Relaxed structures: Pnma SrGd2O4(001) on R-3m AgInO2(01-12)

2 cells of SrGd2O4(001) on 3 of AgInO2(01-12), with [010] along [01-1-1]; the film is strained by −2.3% and −4.6% in the plane and +2.4% along its normal. The learned potential PET-MAD placed the film on the substrate, for up to three pairs of terminations. DFT then relaxed up to 6 Å on each side of the interface, with the rest of the substrate held and the rest of the film rigid, and the same atoms of each slab alone.

The interface (27 Ag, 32 Gd, 27 In, 118 O and 16 Sr atoms), relaxed in r2SCAN+rVV10:
220
Lattice="0 6.5816 0 -9.8264 0 0 0 0 60.48" pbc="T T F"
O -6.552 2.051 6.515
O -3.276 2.051 6.515
O -0.001 2.051 6.515
Ag -6.55 0.081 7.207
Ag -3.275 0.081 7.207
Ag 0.001 0.081 7.207
In -8.189 3.17 7.154
In -4.914 3.17 7.154
In -1.638 3.17 7.154
O -6.551 4.594 7.617
O -3.276 4.594 7.617
O 0 4.594 7.617
O -8.188 2.88 9.286
O -4.913 2.88 9.286
O -1.638 2.88 9.286
In -6.551 4.196 9.788
In -3.275 4.196 9.788
In 0 4.196 9.788
Ag -8.186 0.893 9.873
Ag -4.911 0.893 9.873
Ag -1.635 0.893 9.873
O -8.188 5.473 10.404
O -4.913 5.473 10.404
O -1.637 5.473 10.404
O -6.551 3.678 11.917
O -3.276 3.678 11.917
O 0 3.678 11.917
Ag -6.551 1.691 12.513
Ag -3.276 1.691 12.513
Ag 0 1.691 12.513
In -8.189 4.982 12.513
In -4.913 4.982 12.513
In -1.638 4.982 12.513
O -6.551 6.286 13.109
O -3.276 6.286 13.109
O 0 6.286 13.109
O -8.189 4.493 14.634
O -4.913 4.493 14.634
O -1.638 4.493 14.634
Ag -8.189 2.506 15.23
Ag -4.913 2.506 15.23
Ag -1.638 2.506 15.23
In -6.551 5.797 15.23
In -3.276 5.797 15.23
In 0 5.797 15.23
O -8.189 0.519 15.826
O -4.913 0.519 15.826
O -1.638 0.519 15.826
O -6.551 5.309 17.351
O -3.276 5.309 17.351
O 0 5.309 17.351
In -8.189 0.031 17.947
In -4.913 0.031 17.947
In -1.638 0.031 17.947
Ag -6.551 3.321 17.947
Ag -3.276 3.321 17.947
Ag 0 3.321 17.947
O -6.551 1.334 18.543
O -3.276 1.334 18.543
O 0 1.334 18.543
O -8.189 6.123 20.068
O -4.913 6.123 20.068
O -1.638 6.123 20.068
In -6.551 0.846 20.664
In -3.276 0.846 20.664
In 0 0.846 20.664
Ag -8.189 4.136 20.664
Ag -4.913 4.136 20.664
Ag -1.638 4.136 20.664
O -8.189 2.15 21.26
O -4.913 2.15 21.26
O -1.638 2.15 21.26
O -6.551 0.357 22.785
O -3.276 0.357 22.785
O 0 0.357 22.785
In -8.189 1.661 23.381
In -4.913 1.661 23.381
In -1.638 1.661 23.381
Ag -6.551 4.952 23.381
Ag -3.276 4.952 23.381
Ag 0 4.952 23.381
O -6.551 2.964 23.977
O -3.276 2.964 23.977
O 0 2.964 23.977
O -1.608 1.127 25.483
O -8.196 1.188 25.498
O -4.927 1.154 25.491
Ag -4.873 5.729 25.976
Ag -8.211 5.771 26.039
In -3.242 2.385 26.091
In -6.563 2.47 26.082
In -0.013 2.497 26.115
Ag -1.643 5.712 26.126
O -4.869 3.744 26.564
O -1.698 3.718 26.747
O -8.164 3.794 26.658
O -3.302 1.851 28.236
O -9.776 2.029 28.207
O -6.527 2.042 28.261
Ag -6.472 6.521 28.414
In -4.858 3.34 28.624
Ag -0.075 6.563 28.573
In -8.191 3.451 28.801
Ag -3.263 6.365 28.792
In -1.631 3.181 28.926
O -6.379 4.633 29.31
O -0.105 4.621 29.281
O -3.34 4.357 29.607
O -8.467 0.389 30.785
O -8.255 3.392 30.892
O -1.665 2.284 30.976
Sr -6.274 0.552 31.524
O -1.649 5.606 31.473
Gd -9.373 5.214 31.621
Sr -6.167 3.897 31.699
Gd -9.48 1.938 31.918
Gd -2.864 3.929 31.981
O -4.491 2.208 32.147
Gd -2.82 0.638 32.16
O -4.449 5.614 32.305
O -7.364 5.423 33.149
O -7.217 2.089 33.271
O -0.233 3.711 33.425
O -0.284 0.524 33.557
O -3.162 3.797 34.234
O -3.132 0.566 34.335
Gd -4.779 2.169 34.625
Gd -8.082 3.762 34.644
Gd -8.069 0.465 34.675
Gd -4.698 5.469 34.677
Sr -1.38 5.434 35.118
Sr -1.426 2.168 35.219
O -6.004 3.819 35.542
O -6.002 0.501 35.585
O -8.717 2.133 35.992
O -8.737 5.398 35.982
O -3.832 2.15 36.758
O -3.832 5.44 36.758
O -1.122 0.489 37.209
O -1.122 3.78 37.209
Sr -6.368 2.15 37.561
Sr -6.368 5.441 37.561
Gd -3.183 0.503 38.075
Gd -9.634 2.115 38.079
Gd -3.183 3.794 38.075
Gd -9.634 5.406 38.079
O -8.111 0.513 38.475
O -8.111 3.804 38.475
O -5.203 0.459 39.217
O -5.203 3.749 39.217
O -2.641 2.18 39.651
O -2.641 5.471 39.651
O -9.56 2.125 40.393
O -9.56 5.415 40.393
Gd -8.037 0.52 40.789
Gd -4.659 2.133 40.792
Gd -8.037 3.811 40.789
Gd -4.659 5.424 40.792
Sr -1.477 0.489 41.307
Sr -1.477 3.78 41.307
O -6.722 2.147 41.657
O -6.722 5.438 41.657
O -4.013 0.487 42.111
O -4.013 3.778 42.111
O -8.927 0.488 42.894
O -8.927 3.779 42.894
O -1.809 2.148 43.349
O -1.809 5.439 43.349
Sr -6.389 0.489 43.697
Sr -6.389 3.78 43.697
Gd -3.124 0.522 44.215
Gd -9.572 2.133 44.212
Gd -3.124 3.813 44.215
Gd -9.572 5.424 44.212
O -4.647 2.126 44.612
O -4.647 5.417 44.612
O -7.554 2.179 45.353
O -7.554 5.47 45.353
O -0.287 0.457 45.787
O -0.287 3.748 45.787
O -3.196 0.514 46.529
O -3.196 3.804 46.529
Gd -8.096 0.503 46.928
Gd -4.719 2.118 46.927
Gd -8.096 3.794 46.928
Gd -4.719 5.409 46.927
Sr -1.452 2.147 47.444
Sr -1.452 5.438 47.444
O -6.034 0.49 47.794
O -6.034 3.781 47.794
O -8.747 2.15 48.245
O -8.747 5.441 48.245
O -3.832 2.15 49.031
O -3.832 5.44 49.031
O -1.09 0.503 49.455
O -1.09 3.794 49.455
Sr -6.307 2.15 49.843
Sr -6.307 5.441 49.843
Gd -3.175 0.503 50.327
Gd -9.648 2.149 50.319
Gd -3.175 3.794 50.327
Gd -9.648 5.44 50.319
O -8.093 0.504 50.68
O -8.093 3.794 50.68
O -5.163 0.503 51.468
O -5.163 3.794 51.468
O -2.409 2.149 51.742
O -2.409 5.44 51.742
Gd -7.751 0.504 52.841
O -9.428 2.15 52.757
Gd -7.751 3.795 52.841
O -9.428 5.441 52.757
Gd -4.534 2.15 53.16
Gd -4.534 5.44 53.16
Sr -1.387 0.504 53.311
Sr -1.387 3.795 53.311
O -6.657 2.15 53.634
O -6.657 5.441 53.634
O -3.548 0.504 54.093
O -3.548 3.795 54.093

The strained slab of Pnma SrGd2O4(001) alone (32 Gd, 64 O and 16 Sr atoms), relaxed in r2SCAN+rVV10:
112
Lattice="0 6.5816 0 -9.8264 0 0 0 0 38.4" pbc="T T F"
O -8.276 0.457 7.511
O -8.276 3.748 7.511
O -1.604 2.103 7.892
O -1.604 5.394 7.892
Sr -6.14 0.457 8.329
Sr -6.14 3.748 8.329
Gd -9.315 2.103 8.432
Gd -9.315 5.393 8.432
Gd -2.643 0.457 8.827
Gd -2.643 3.748 8.827
O -4.368 2.103 8.905
O -4.368 5.394 8.905
O -7.173 2.102 9.905
O -7.173 5.393 9.905
O -0.209 0.457 10.134
O -0.209 3.748 10.134
O -3.061 0.458 11.017
O -3.061 3.749 11.017
Gd -8.013 0.456 11.331
Gd -4.664 2.103 11.33
Gd -8.013 3.747 11.331
Gd -4.664 5.394 11.33
Sr -1.329 2.103 11.877
Sr -1.329 5.394 11.877
O -5.937 0.458 12.248
O -5.937 3.749 12.248
O -8.659 2.102 12.66
O -8.659 5.392 12.66
O -3.749 2.106 13.442
O -3.749 5.397 13.442
O -1.039 0.445 13.893
O -1.039 3.736 13.893
Sr -6.285 2.107 14.245
Sr -6.285 5.398 14.245
Gd -3.1 0.459 14.758
Gd -9.551 2.072 14.763
Gd -3.1 3.75 14.758
Gd -9.551 5.362 14.763
O -8.028 0.469 15.159
O -8.028 3.76 15.159
O -5.12 0.415 15.901
O -5.12 3.706 15.901
O -2.558 2.137 16.335
O -2.558 5.428 16.335
O -9.477 2.081 17.077
O -9.477 5.372 17.077
Gd -7.954 0.477 17.473
Gd -4.576 2.09 17.476
Gd -7.954 3.767 17.473
Gd -4.576 5.38 17.476
Sr -1.394 0.446 17.991
Sr -1.394 3.737 17.991
O -6.639 2.104 18.34
O -6.639 5.395 18.34
O -3.93 0.444 18.795
O -3.93 3.734 18.795
O -8.844 0.444 19.578
O -8.844 3.735 19.578
O -1.726 2.105 20.033
O -1.726 5.396 20.033
Sr -6.306 0.445 20.381
Sr -6.306 3.736 20.381
Gd -3.041 0.478 20.899
Gd -9.489 2.09 20.896
Gd -3.041 3.769 20.899
Gd -9.489 5.38 20.896
O -4.564 2.082 21.296
O -4.564 5.373 21.296
O -7.471 2.136 22.037
O -7.471 5.427 22.037
O -0.204 0.413 22.471
O -0.204 3.704 22.471
O -3.113 0.47 23.213
O -3.113 3.761 23.213
Gd -8.013 0.46 23.612
Gd -4.636 2.075 23.61
Gd -8.013 3.751 23.612
Gd -4.636 5.366 23.61
Sr -1.369 2.104 24.128
Sr -1.369 5.395 24.128
O -5.951 0.447 24.478
O -5.951 3.737 24.478
O -8.664 2.107 24.929
O -8.664 5.397 24.929
O -3.749 2.106 25.715
O -3.749 5.397 25.715
O -1.007 0.46 26.139
O -1.007 3.751 26.139
Sr -6.224 2.106 26.527
Sr -6.224 5.397 26.527
Gd -3.092 0.46 27.011
Gd -9.565 2.106 27.003
Gd -3.092 3.751 27.011
Gd -9.565 5.396 27.003
O -8.01 0.46 27.364
O -8.01 3.751 27.364
O -5.08 0.46 28.152
O -5.08 3.751 28.152
O -2.326 2.106 28.426
O -2.326 5.397 28.426
O -9.345 2.107 29.441
O -9.345 5.398 29.441
Gd -7.668 0.461 29.525
Gd -7.668 3.752 29.525
Gd -4.451 2.106 29.844
Gd -4.451 5.397 29.844
Sr -1.304 0.461 29.995
Sr -1.304 3.752 29.995
O -6.574 2.106 30.318
O -6.574 5.397 30.318
O -3.465 0.461 30.777
O -3.465 3.752 30.777
